Relaxed surfaces of MnCo7 (Fm-3m)

Miller indices refer to the conventional cell with roughly a = 7.1 Å. A slab's termination, or an adsorbate's site, needn't be the most stable one. Unless it was free, the lattice is the bulk crystal's, which may come from another functional.

A (111) slab (21 Co and 3 Mn atoms, net moment 45.1 μB), relaxed in RPBE with the first 12 atoms held:
24
Lattice="5.0653 0 0 -2.5326 4.3866 0 0 0 24.6194" pbc="T T F"
Co 1.279 0.738 5.91
Co 3.786 0.738 5.91
Co 2.533 2.91 5.91
Co 0 2.924 5.983
Co 2.533 0.004 7.946
Co 1.269 2.192 7.946
Co 3.796 2.192 7.946
Mn 0 0 7.956
Co 0 1.462 10.026
Co 2.533 1.462 10.026
Co -1.266 3.656 10.026
Co 1.266 3.656 10.026
Co 1.266 0.731 12.081
Co 3.799 0.731 12.081
Mn 0 2.924 12.122
Co 2.533 2.924 12.081
Co 0 0 14.096
Co 2.533 0.041 14.201
Co 1.302 2.173 14.201
Co 3.763 2.173 14.201
Co 0 1.472 16.132
Co -1.258 3.651 16.132
Co 1.258 3.651 16.132
Mn 2.533 1.462 16.518

A (111) slab with O added as an adsorbate (63 Co, 9 Mn and 1 O atoms, net moment 134.9 μB), relaxed in RPBE with the first 36 atoms held:
73
Lattice="0 8.7733 0 -7.5979 4.3866 0 0 0 24.6194" pbc="T T F"
Co -1.279 0.738 5.91
Co -2.533 2.91 5.91
Co -6.319 5.125 5.91
Co -3.812 5.125 5.91
Co -1.254 5.125 5.91
Co -5.065 7.296 5.91
Co 0 7.296 5.91
Co -6.344 9.512 5.91
Co -3.786 9.512 5.91
Co -5.065 2.924 5.983
Co 0 2.924 5.983
Co -2.533 7.311 5.983
Co -3.796 2.192 7.946
Co -1.269 2.192 7.946
Co -5.065 4.39 7.946
Co 0 4.39 7.946
Co -6.329 6.578 7.946
Co -3.802 6.578 7.946
Co -1.263 6.578 7.946
Co -2.533 8.777 7.946
Co -6.335 10.965 7.946
Mn 0 0 7.956
Mn -2.533 4.387 7.956
Mn -5.065 8.773 7.956
Co -2.533 1.462 10.026
Co 0 1.462 10.026
Co -6.332 3.656 10.026
Co -3.799 3.656 10.026
Co -1.266 3.656 10.026
Co -5.065 5.849 10.026
Co -2.533 5.849 10.026
Co 0 5.849 10.026
Co -6.332 8.042 10.026
Co -3.799 8.042 10.026
Co -1.266 8.042 10.026
Co -5.065 10.235 10.026
Co -1.27 0.736 12.079
Co -2.534 2.93 12.086
Mn -0.004 2.923 12.127
Co -6.331 5.118 12.069
Co -3.795 5.114 12.086
Co -1.268 5.117 12.098
Co -5.063 7.306 12.079
Mn -2.535 7.308 12.127
Co -0.005 7.308 12.081
Co -6.337 9.502 12.081
Co -3.798 9.505 12.069
Mn -5.071 11.694 12.106
Co -0.002 0.007 14.079
Co -5.06 8.768 14.079
Co -1.308 2.189 14.207
Co -5.072 4.418 14.168
Co -2.52 4.394 14.153
Co -0.005 4.412 14.221
Co -3.823 6.546 14.207
Co -6.295 6.554 14.184
Co -1.247 6.563 14.221
Co -2.537 8.818 14.184
Co -6.375 10.942 14.19
Co -3.775 10.945 14.168
Co -3.866 3.617 16.094
Co -6.328 3.662 16.117
Co -7.583 5.884 16.103
Co -6.276 8.048 16.11
Co -3.761 8.038 16.103
Co -1.234 8.088 16.11
Co -5.058 10.236 16.117
Co -1.214 3.642 16.25
Co -2.518 5.901 16.25
Mn -2.528 1.475 16.477
Mn -5.052 5.846 16.477
Mn -7.548 10.264 16.483
O -1.312 5.091 17.447

A (111) slab with O added as an adsorbate (63 Co, 9 Mn and 1 O atoms, net moment 134.9 μB), relaxed in RPBE with the first 36 atoms held:
73
Lattice="0 8.7733 0 -7.5979 4.3866 0 0 0 24.6194" pbc="T T F"
Co -1.279 0.738 5.91
Co -2.533 2.91 5.91
Co -6.319 5.125 5.91
Co -3.812 5.125 5.91
Co -1.254 5.125 5.91
Co -5.065 7.296 5.91
Co 0 7.296 5.91
Co -6.344 9.512 5.91
Co -3.786 9.512 5.91
Co -5.065 2.924 5.983
Co 0 2.924 5.983
Co -2.533 7.311 5.983
Co -3.796 2.192 7.946
Co -1.269 2.192 7.946
Co -5.065 4.39 7.946
Co 0 4.39 7.946
Co -6.329 6.578 7.946
Co -3.802 6.578 7.946
Co -1.263 6.578 7.946
Co -2.533 8.777 7.946
Co -6.335 10.965 7.946
Mn 0 0 7.956
Mn -2.533 4.387 7.956
Mn -5.065 8.773 7.956
Co -2.533 1.462 10.026
Co 0 1.462 10.026
Co -6.332 3.656 10.026
Co -3.799 3.656 10.026
Co -1.266 3.656 10.026
Co -5.065 5.849 10.026
Co -2.533 5.849 10.026
Co 0 5.849 10.026
Co -6.332 8.042 10.026
Co -3.799 8.042 10.026
Co -1.266 8.042 10.026
Co -5.065 10.235 10.026
Co -1.265 0.73 12.069
Mn -5.069 2.927 12.135
Co -2.537 2.921 12.083
Mn 0.001 2.926 12.113
Co -6.327 5.118 12.083
Co -3.803 5.114 12.084
Co -1.273 5.112 12.078
Co -5.064 7.319 12.078
Mn -2.534 7.31 12.113
Co -6.33 9.51 12.084
Co -3.798 9.51 12.083
Co -7.596 11.693 12.083
Co -7.592 4.383 14.097
Co -2.546 4.378 14.106
Co -5.064 8.79 14.106
Co -3.777 2.18 14.217
Co -1.3 2.163 14.179
Co -5.055 4.416 14.234
Co -0.001 4.437 14.176
Co -6.295 6.562 14.186
Co -3.843 6.556 14.176
Co -1.232 6.557 14.186
Co -2.523 8.818 14.179
Co -6.352 10.943 14.234
Co -0.006 1.469 16.118
Co -1.21 3.638 16.099
Co -6.38 3.684 16.137
Co -2.532 5.854 16.1
Co -6.335 8.039 16.1
Co -3.756 8.002 16.099
Co -1.275 8.044 16.118
Co -3.766 3.702 16.23
Co -5.09 10.184 16.23
Mn -2.505 1.446 16.483
Mn -5.075 5.863 16.491
Mn -0.017 5.85 16.491
O -3.87 2.235 17.415

A (111) slab with O added as an adsorbate (63 Co, 9 Mn and 1 O atoms, net moment 135.8 μB), relaxed in RPBE with the first 36 atoms held:
73
Lattice="0 8.7733 0 -7.5979 4.3866 0 0 0 24.6194" pbc="T T F"
Mn -2.533 1.462 5.608
Mn -5.065 5.849 5.608
Mn 0 5.849 5.608
Co 0 1.473 5.984
Co -6.322 3.65 5.984
Co -3.808 3.65 5.984
Co -1.257 3.65 5.984
Co -2.533 5.86 5.984
Co -6.341 8.037 5.984
Co -3.79 8.037 5.984
Co -1.276 8.037 5.984
Co -5.065 10.246 5.984
Co -3.767 2.175 7.921
Co -1.298 2.175 7.921
Co -5.065 4.423 7.921
Co 0 4.423 7.921
Co -6.3 6.562 7.921
Co -3.83 6.562 7.921
Co -1.235 6.562 7.921
Co -2.533 8.81 7.921
Co -6.363 10.948 7.921
Co 0 0 8.013
Co -2.533 4.387 8.013
Co -5.065 8.773 8.013
Co -1.266 0.731 10.026
Mn -5.065 2.924 10.026
Co -2.533 2.924 10.026
Mn 0 2.924 10.026
Co -6.332 5.118 10.026
Co -3.799 5.118 10.026
Co -1.266 5.118 10.026
Co -5.065 7.311 10.026
Mn -2.533 7.311 10.026
Co 0 7.311 10.026
Co -6.332 9.504 10.026
Co -3.799 9.504 10.026
Co -2.551 1.473 12.092
Co -0.006 1.454 12.1
Co -6.341 3.661 12.12
Co -3.81 3.664 12.089
Co -1.274 3.658 12.072
Co -5.07 5.847 12.1
Co -2.528 5.856 12.082
Co -0.001 5.854 12.1
Co -6.335 8.035 12.082
Co -3.804 8.048 12.072
Co -1.263 8.051 12.1
Co -5.078 10.241 12.089
Mn -2.532 4.396 14.123
Co -0.009 4.382 14.14
Co -3.8 6.59 14.14
Mn -5.073 8.768 14.123
Mn -0.006 0.003 14.246
Co -3.819 2.205 14.171
Co -1.289 2.202 14.152
Co -5.069 4.394 14.225
Co -6.332 6.579 14.177
Co -1.266 6.58 14.177
Co -2.551 8.789 14.152
Co -6.34 10.966 14.225
Co -0.03 2.921 16.106
Co -2.544 7.339 16.106
Co -1.376 0.794 16.209
Co -2.56 2.939 16.17
Co -1.266 5.127 16.172
Co -3.775 5.175 16.163
Co -5.073 7.307 16.172
Co -6.369 9.455 16.163
Co -3.825 9.52 16.17
Co -5.063 2.923 16.259
Co -6.332 5.192 16.355
Co -0.064 7.274 16.355
O -6.356 3.67 17.424

A (111) slab (63 Co and 9 Mn atoms, net moment 136.1 μB), relaxed in RPBE with the first 36 atoms held:
72
Lattice="0 8.7733 0 -7.5979 4.3866 0 0 0 24.6194" pbc="T T F"
Co -1.279 0.738 5.91
Co -2.533 2.91 5.91
Co -6.319 5.125 5.91
Co -3.812 5.125 5.91
Co -1.254 5.125 5.91
Co -5.065 7.296 5.91
Co 0 7.296 5.91
Co -6.344 9.512 5.91
Co -3.786 9.512 5.91
Co -5.065 2.924 5.983
Co 0 2.924 5.983
Co -2.533 7.311 5.983
Co -3.796 2.192 7.946
Co -1.269 2.192 7.946
Co -5.065 4.39 7.946
Co 0 4.39 7.946
Co -6.329 6.578 7.946
Co -3.802 6.578 7.946
Co -1.263 6.578 7.946
Co -2.533 8.777 7.946
Co -6.335 10.965 7.946
Mn 0 0 7.956
Mn -2.533 4.387 7.956
Mn -5.065 8.773 7.956
Co -2.533 1.462 10.026
Co 0 1.462 10.026
Co -6.332 3.656 10.026
Co -3.799 3.656 10.026
Co -1.266 3.656 10.026
Co -5.065 5.849 10.026
Co -2.533 5.849 10.026
Co 0 5.849 10.026
Co -6.332 8.042 10.026
Co -3.799 8.042 10.026
Co -1.266 8.042 10.026
Co -5.065 10.235 10.026
Co -1.266 0.731 12.079
Mn -5.065 2.925 12.12
Co -2.533 2.924 12.079
Mn 0 2.924 12.12
Co -6.331 5.118 12.081
Co -3.799 5.117 12.079
Co -1.266 5.118 12.078
Co -5.065 7.311 12.079
Mn -2.533 7.311 12.12
Co 0 7.311 12.079
Co -6.332 9.505 12.079
Co -3.798 9.505 12.081
Co -2.532 4.387 14.093
Co -5.068 8.774 14.094
Co 0 8.771 14.094
Co -3.763 2.174 14.199
Co -1.301 2.173 14.196
Co -5.064 4.427 14.199
Co -0.002 4.427 14.196
Co -6.297 6.558 14.199
Co -3.834 6.561 14.196
Co -1.232 6.558 14.196
Co -2.534 8.814 14.199
Co -6.367 10.946 14.197
Co -0.002 1.47 16.129
Co -3.805 3.652 16.131
Co -1.262 3.651 16.126
Co -2.534 5.855 16.126
Co -6.346 8.036 16.129
Co -3.793 8.037 16.129
Co -1.278 8.033 16.129
Co -5.067 10.247 16.131
Co -6.322 12.421 16.131
Mn -5.066 5.849 16.517
Mn -0.001 5.848 16.518
Mn -2.533 10.235 16.517

A (111) slab (21 Co and 3 Mn atoms, net moment 48.6 μB), relaxed in r2SCAN with the first 8 atoms held:
24
Lattice="5.0157 0 0 -2.5078 4.3437 0 0 0 24.5182" pbc="T T F"
Co 1.254 0.724 11.235
Co 3.762 0.724 11.235
Mn 0 2.896 11.235
Co 2.508 2.896 11.235
Co 0 0 13.283
Co 2.508 0 13.283
Co -1.254 2.172 13.283
Co 1.254 2.172 13.283
Mn 0 0 6.731
Co -1.227 2.188 7.275
Co 1.227 2.188 7.275
Co 0 4.312 7.275
Co 0 1.406 9.154
Co 2.508 1.448 9.249
Co -1.29 3.641 9.154
Co 1.29 3.641 9.154
Co 0 1.441 15.319
Mn 2.508 1.448 15.344
Co -1.26 3.623 15.319
Co 1.26 3.623 15.319
Co 0 2.896 17.255
Co 1.242 0.717 17.383
Co 3.774 0.717 17.383
Co 2.508 2.91 17.383

A (110) slab (35 Co and 5 Mn atoms, net moment 82 μB), relaxed in r2SCAN with the first 16 atoms held:
40
Lattice="5.0157 0 0 0 7.0933 0 0 0 25.5653" pbc="T T F"
Co 1.254 1.773 10.902
Co 3.762 1.773 10.902
Co 1.254 5.32 10.902
Co 3.762 5.32 10.902
Mn 0 0 12.156
Co 2.508 0 12.156
Co 0 3.547 12.156
Co 2.508 3.547 12.156
Co 1.254 1.773 13.41
Co 3.762 1.773 13.41
Co 1.254 5.32 13.41
Co 3.762 5.32 13.41
Co 0 0 14.664
Co 2.508 0 14.664
Co 0 3.547 14.664
Mn 2.508 3.547 14.664
Mn 0 0 7.013
Co 2.508 0 7.25
Co 2.508 3.547 7.253
Co 0 3.547 7.444
Co 1.262 1.735 8.352
Co 3.754 1.735 8.352
Co 1.262 5.358 8.352
Co 3.754 5.358 8.352
Co 0 0 9.616
Mn 2.508 3.547 9.621
Co 2.508 0 9.68
Co 0 3.547 9.717
Co 1.242 1.728 15.919
Co 3.773 1.728 15.919
Co 1.242 5.365 15.919
Co 3.773 5.365 15.919
Co 0 3.547 17.112
Co 2.508 3.547 17.149
Mn 0 0 17.29
Co 2.508 0 17.291
Co 1.309 1.926 18.276
Co 3.707 1.926 18.276
Co 1.309 5.167 18.276
Co 3.707 5.167 18.276

A (331) slab (49 Co and 7 Mn atoms, net moment 114.7 μB), relaxed in r2SCAN with the first 24 atoms held:
56
Lattice="5.0157 0 0 2.5078 10.9314 0 0 0 24.8575" pbc="T T F"
Co 2.508 0.575 10.395
Co 5.016 0.575 10.395
Co 3.762 6.041 10.395
Co 6.27 6.041 10.395
Co 1.254 2.589 11.208
Co 3.762 2.589 11.208
Co 2.508 8.055 11.208
Mn 5.016 8.055 11.208
Co 2.508 4.603 12.022
Co 5.016 4.603 12.022
Co 3.762 10.068 12.022
Co 6.27 10.068 12.022
Co 2.508 1.151 12.836
Mn 5.016 1.151 12.836
Co 3.762 6.616 12.836
Co 6.27 6.616 12.836
Co 1.254 3.164 13.649
Co 3.762 3.164 13.649
Co 2.508 8.63 13.649
Co 5.016 8.63 13.649
Mn 2.508 5.178 14.463
Co 5.016 5.178 14.463
Co 3.762 10.644 14.463
Co 6.27 10.644 14.463
Co 2.508 3.366 7.273
Co 3.803 8.811 7.339
Co 6.228 8.811 7.339
Co 5.016 3.549 7.454
Mn 5.016 0.15 7.612
Co 1.284 5.526 7.897
Co 3.731 5.526 7.897
Co 5.016 10.84 8.028
Co 5.016 7.365 8.726
Co 1.257 1.963 8.765
Co 3.758 1.963 8.765
Co 2.508 7.423 8.804
Mn 2.508 4.038 9.546
Co 3.719 9.524 9.547
Co 6.312 9.524 9.547
Co 5.016 4.064 9.646
Co 2.508 1.745 15.186
Co 5.016 1.762 15.33
Co 3.766 7.229 15.269
Co 6.265 7.229 15.269
Co 1.242 3.706 16.112
Co 3.774 3.706 16.112
Co 2.508 9.229 16.148
Mn 5.016 9.24 16.182
Co 1.189 0.338 16.83
Co 3.827 0.338 16.83
Co 5.016 5.654 16.796
Co 2.508 5.564 16.957
Co 2.508 2.141 17.441
Co 3.729 7.532 17.525
Co 6.302 7.532 17.525
Mn 5.016 2.476 17.941

A (100) slab (21 Co and 3 Mn atoms, net moment 49.3 μB), relaxed in r2SCAN with the first 8 atoms held:
24
Lattice="5.0157 0 0 0 5.0157 0 0 0 23.1466" pbc="T T F"
Co 1.254 1.254 10.687
Co 3.762 1.254 10.687
Co 1.254 3.762 10.687
Co 3.762 3.762 10.687
Co 0 0 12.46
Co 2.508 0 12.46
Co 0 2.508 12.46
Mn 2.508 2.508 12.46
Co 1.26 1.26 7.17
Co 3.756 1.26 7.17
Co 1.26 3.756 7.17
Co 3.756 3.756 7.17
Mn 0 0 8.918
Co 2.508 0 8.897
Co 0 2.508 8.897
Co 2.508 2.508 8.91
Co 1.238 1.238 14.243
Co 3.778 1.238 14.243
Co 1.238 3.778 14.243
Co 3.778 3.778 14.243
Co 2.508 0 15.923
Co 0 2.508 15.923
Co 2.508 2.508 15.917
Mn 0 0 16.165
